Relaxed structures: Pnma Sb2S3(100) on P6222 CrSi2(10-10)

2 cells of Sb2S3(100) on 3 of CrSi2(10-10), with [010] along [1-21-3]; the film is strained by +0.2% and −4.3% in the plane and +1.6% along its normal. The learned potential PET-MAD placed the film on the substrate, for up to three pairs of terminations. DFT then relaxed up to 6 Å on each side of the interface, with the rest of the substrate held and the rest of the film rigid, and the same atoms of each slab alone.

The interface (54 Cr, 48 S, 32 Sb and 108 Si atoms), relaxed in r2SCAN+rVV10:
242
Lattice="4.3608 6.3101 0 -8.7215 6.3101 0 0 0 60.48" pbc="T T F"
Cr -7.612 6.338 7.126
Cr -3.251 6.338 7.126
Cr 1.11 6.338 7.126
Si -2.215 2.088 7.534
Si -6.576 8.398 7.534
Si -2.215 8.398 7.534
Si -3.469 4.188 8.032
Si 0.892 4.188 8.032
Si -3.469 10.498 8.032
Si -5.408 6.318 8.072
Si -1.047 6.318 8.072
Si 3.314 6.318 8.072
Cr -0.023 2.137 8.888
Cr -4.383 8.447 8.888
Cr -0.023 8.447 8.888
Si -7.596 6.266 9.431
Si -3.236 6.266 9.431
Si 1.125 6.266 9.431
Si -5.481 4.228 9.506
Si -1.12 4.228 9.506
Si -5.481 10.538 9.506
Si -2.189 2.101 10.046
Si -6.55 8.411 10.046
Si -2.189 8.411 10.046
Cr -3.273 4.21 10.78
Cr 1.088 4.21 10.78
Cr -5.445 6.309 10.761
Cr -1.084 6.309 10.761
Cr 3.277 6.309 10.761
Cr -3.273 10.52 10.78
Si -0.005 2.105 11.357
Si -4.366 8.415 11.357
Si -0.005 8.415 11.357
Si -5.443 4.206 12.002
Si -1.082 4.206 12.002
Si -7.638 6.316 11.98
Si -3.277 6.316 11.98
Si 1.084 6.316 11.98
Si -5.443 10.516 12.002
Cr -2.18 2.103 12.63
Cr -6.541 8.414 12.63
Cr -2.18 8.414 12.63
Si -3.274 4.207 13.258
Si 1.087 4.207 13.258
Si -5.448 6.31 13.258
Si -1.087 6.31 13.258
Si 3.274 6.31 13.258
Si -3.274 10.517 13.258
Si 0 2.103 13.885
Si -4.361 8.414 13.885
Si 0 8.414 13.885
Cr -5.451 4.207 14.519
Cr -1.09 4.207 14.519
Cr -7.631 6.31 14.519
Cr -3.271 6.31 14.519
Cr 1.09 6.31 14.519
Cr -5.451 10.517 14.519
Si -2.18 2.103 15.152
Si -6.541 8.414 15.152
Si -2.18 8.414 15.152
Si -3.267 4.207 15.779
Si 1.093 4.207 15.779
Si -5.454 6.31 15.779
Si -1.093 6.31 15.779
Si 3.267 6.31 15.779
Si -3.267 10.517 15.779
Cr 0 2.103 16.407
Cr -4.361 8.414 16.407
Cr 0 8.414 16.407
Si -5.454 4.207 17.034
Si -1.093 4.207 17.034
Si -7.628 6.31 17.034
Si -3.267 6.31 17.034
Si 1.093 6.31 17.034
Si -5.454 10.517 17.034
Si -2.18 2.103 17.662
Si -6.541 8.414 17.662
Si -2.18 8.414 17.662
Cr -3.271 4.207 18.295
Cr 1.09 4.207 18.295
Cr -5.451 6.31 18.295
Cr -1.09 6.31 18.295
Cr 3.271 6.31 18.295
Cr -3.271 10.517 18.295
Si 0 2.103 18.928
Si -4.361 8.414 18.928
Si 0 8.414 18.928
Si -5.448 4.207 19.556
Si -1.087 4.207 19.556
Si -7.635 6.31 19.556
Si -3.274 6.31 19.556
Si 1.087 6.31 19.556
Si -5.448 10.517 19.556
Cr -2.18 2.103 20.183
Cr -6.541 8.414 20.183
Cr -2.18 8.414 20.183
Si -3.274 4.207 20.811
Si 1.087 4.207 20.811
Si -5.448 6.31 20.811
Si -1.087 6.31 20.811
Si 3.274 6.31 20.811
Si -3.274 10.517 20.811
Si 0 2.103 21.438
Si -4.361 8.414 21.438
Si 0 8.414 21.438
Cr -5.451 4.207 22.072
Cr -1.09 4.207 22.072
Cr -7.631 6.31 22.072
Cr -3.271 6.31 22.072
Cr 1.09 6.31 22.072
Cr -5.451 10.517 22.072
Si -2.18 2.103 22.705
Si -6.541 8.414 22.705
Si -2.18 8.414 22.705
Si -3.267 4.207 23.332
Si 1.093 4.207 23.332
Si -5.454 6.31 23.332
Si -1.093 6.31 23.332
Si 3.267 6.31 23.332
Si -3.267 10.517 23.332
Cr 0 2.106 23.959
Cr -4.363 8.419 23.959
Cr 0 8.418 23.952
Si -5.457 4.203 24.583
Si -1.091 4.202 24.58
Si -7.63 6.309 24.591
Si -3.269 6.315 24.584
Si 1.095 6.314 24.596
Si -5.455 10.514 24.597
Si -2.171 2.106 25.224
Si -6.55 8.411 25.229
Si -2.192 8.414 25.227
Cr -3.279 4.215 25.824
Cr -5.457 6.299 25.828
Cr -1.096 6.299 25.824
Cr 1.093 4.213 25.857
Cr 3.271 6.306 25.854
Cr -3.279 10.516 25.855
Si -0.001 8.415 26.439
Si -0.001 2.101 26.526
Si -4.373 8.414 26.483
Si -5.467 4.203 27.117
Si -1.104 4.204 27.118
Si -7.673 6.286 27.108
Si -3.308 6.302 27.097
Si 1.069 6.317 27.123
Si -5.431 10.525 27.147
Cr -2.216 2.118 27.671
Cr -6.551 8.381 27.689
Cr -2.209 8.394 27.7
Si -1.114 6.302 28.347
Si 1.101 4.1 28.405
Si -3.289 4.196 28.422
Si -5.545 6.287 28.383
Si 3.224 6.292 28.486
Si -3.263 10.501 28.548
Si -0.05 8.453 28.916
Si -0.121 2.122 29.029
Si -4.404 8.414 29.017
Cr -5.433 4.241 29.516
Cr -1.15 4.234 29.541
Cr -5.535 10.502 29.556
S -3.169 5.24 30.582
Sb 0.949 5.041 30.886
S -0.237 8.522 31.068
S -5.12 8.578 31.067
S -2.644 11.315 31.122
Sb -2.256 3.12 31.689
Sb -3.378 7.751 32.79
S 2.907 7.102 32.945
S 0.76 3.774 33.113
Sb -1.732 10.193 33.09
Sb -7.629 7.417 33.716
Sb -5.421 10.631 33.804
S -2.694 3.951 33.922
S -0.374 7.076 34.108
S -4.971 8.246 34.64
S -3.087 11.334 34.875
Sb 1.933 7.89 35.145
Sb -0.224 4.917 35.228
S 0.271 1.869 35.841
S 2.308 5.148 35.887
S -3.132 6.551 36.923
S -0.951 9.706 36.923
Sb -5.631 5.941 37.573
Sb -3.451 9.096 37.573
S -2.031 3.412 37.869
S 0.15 6.567 37.869
S -5.947 8.518 38.769
S -3.767 11.673 38.769
Sb -1.961 5.69 39.016
Sb 0.22 8.845 39.016
Sb -0.075 1.91 39.594
Sb 2.106 5.065 39.594
S -4.798 5.376 39.844
S -2.618 8.531 39.844
S 0.008 4.176 40.751
S 2.188 7.331 40.751
Sb -5.121 7.969 41.047
Sb -2.941 11.124 41.047
S -7.622 7.351 41.691
S -5.442 10.506 41.691
S -2.176 5.771 42.728
S 0.005 8.926 42.728
Sb -1.857 3.237 43.388
Sb 0.323 6.392 43.388
S -5.446 5.754 43.674
S -3.265 8.909 43.674
S 0.644 3.809 44.586
S 2.825 6.964 44.586
Sb -3.34 6.634 44.824
Sb -1.16 9.789 44.824
Sb -7.408 7.259 45.406
Sb -5.228 10.415 45.406
S -2.684 3.794 45.663
S -0.503 6.949 45.663
S -5.308 8.147 46.558
S -3.128 11.302 46.558
Sb -0.178 4.373 46.858
Sb 2.002 7.528 46.858
S 0.137 1.823 47.5
S 2.318 4.978 47.5
S -3.132 6.558 48.519
S -0.952 9.713 48.519
Sb -5.651 5.992 49.213
Sb -3.471 9.148 49.213
S -1.988 3.388 49.545
S 0.192 6.543 49.545
S -5.938 8.519 50.411
S -3.757 11.674 50.411
Sb -2.006 5.731 50.608
Sb 0.175 8.886 50.608
Sb -0.224 2.02 51.424
Sb 1.956 5.175 51.424
S -4.768 5.359 51.433
S -2.587 8.515 51.433
S -0.07 4.239 52.617
S 2.11 7.395 52.617
Sb -5.151 7.98 52.67
Sb -2.971 11.135 52.67
S -7.558 7.319 53.416
S -5.378 10.474 53.416

The strained slab of Pnma Sb2S3(100) alone (48 S and 32 Sb atoms), relaxed in r2SCAN+rVV10:
80
Lattice="4.3608 6.3101 0 -8.7215 6.3101 0 0 0 35.84" pbc="T T F"
S -2.104 5.882 6.706
S 0.076 9.037 6.707
Sb -1.868 3.377 7.462
S -5.515 5.948 7.522
Sb 0.313 6.533 7.461
S -3.335 9.104 7.523
S 0.687 3.93 8.703
Sb -3.465 6.869 8.696
S 2.867 7.085 8.703
Sb -1.285 10.025 8.697
Sb -7.419 7.425 9.534
Sb -5.239 10.58 9.535
S -2.662 3.924 9.709
S -0.48 7.079 9.708
S -5.233 8.257 10.605
S -3.053 11.413 10.605
Sb -0.193 4.534 10.928
Sb 1.988 7.689 10.929
S 0.158 1.955 11.611
S 2.337 5.111 11.611
S -3.104 6.678 12.626
S -0.924 9.833 12.626
Sb -5.604 6.068 13.277
Sb -3.423 9.223 13.277
S -2.003 3.539 13.573
S 0.177 6.694 13.573
S -5.919 8.645 14.472
S -3.739 11.8 14.472
Sb -1.933 5.817 14.719
Sb 0.247 8.972 14.719
Sb -0.047 2.037 15.297
Sb 2.133 5.192 15.297
S -4.77 5.503 15.547
S -2.59 8.658 15.547
S 0.035 4.303 16.454
S 2.216 7.458 16.454
Sb -5.093 8.095 16.75
Sb -2.913 11.251 16.75
S -7.595 7.478 17.394
S -5.414 10.633 17.394
S -2.148 5.898 18.431
S 0.032 9.053 18.431
Sb -1.83 3.364 19.092
Sb 0.351 6.519 19.092
S -5.418 5.881 19.377
S -3.238 9.036 19.377
S 0.672 3.936 20.29
S 2.852 7.091 20.29
Sb -3.313 6.761 20.527
Sb -1.132 9.916 20.527
Sb -7.38 7.386 21.11
Sb -5.2 10.541 21.11
S -2.656 3.921 21.366
S -0.476 7.076 21.366
S -5.281 8.274 22.261
S -3.1 11.429 22.261
Sb -0.15 4.5 22.562
Sb 2.03 7.655 22.562
S 0.165 1.95 23.204
S 2.345 5.105 23.204
S -3.104 6.685 24.222
S -0.924 9.84 24.222
Sb -5.624 6.119 24.916
Sb -3.443 9.274 24.916
S -1.96 3.515 25.248
S 0.22 6.67 25.248
S -5.91 8.646 26.114
S -3.73 11.801 26.114
Sb -1.978 5.858 26.311
Sb 0.202 9.013 26.311
Sb -0.197 2.147 27.127
Sb 1.984 5.302 27.127
S -4.74 5.486 27.136
S -2.56 8.642 27.136
S -0.043 4.366 28.32
S 2.138 7.521 28.32
Sb -5.123 8.107 28.373
Sb -2.943 11.261 28.373
S -7.53 7.446 29.119
S -5.35 10.601 29.119
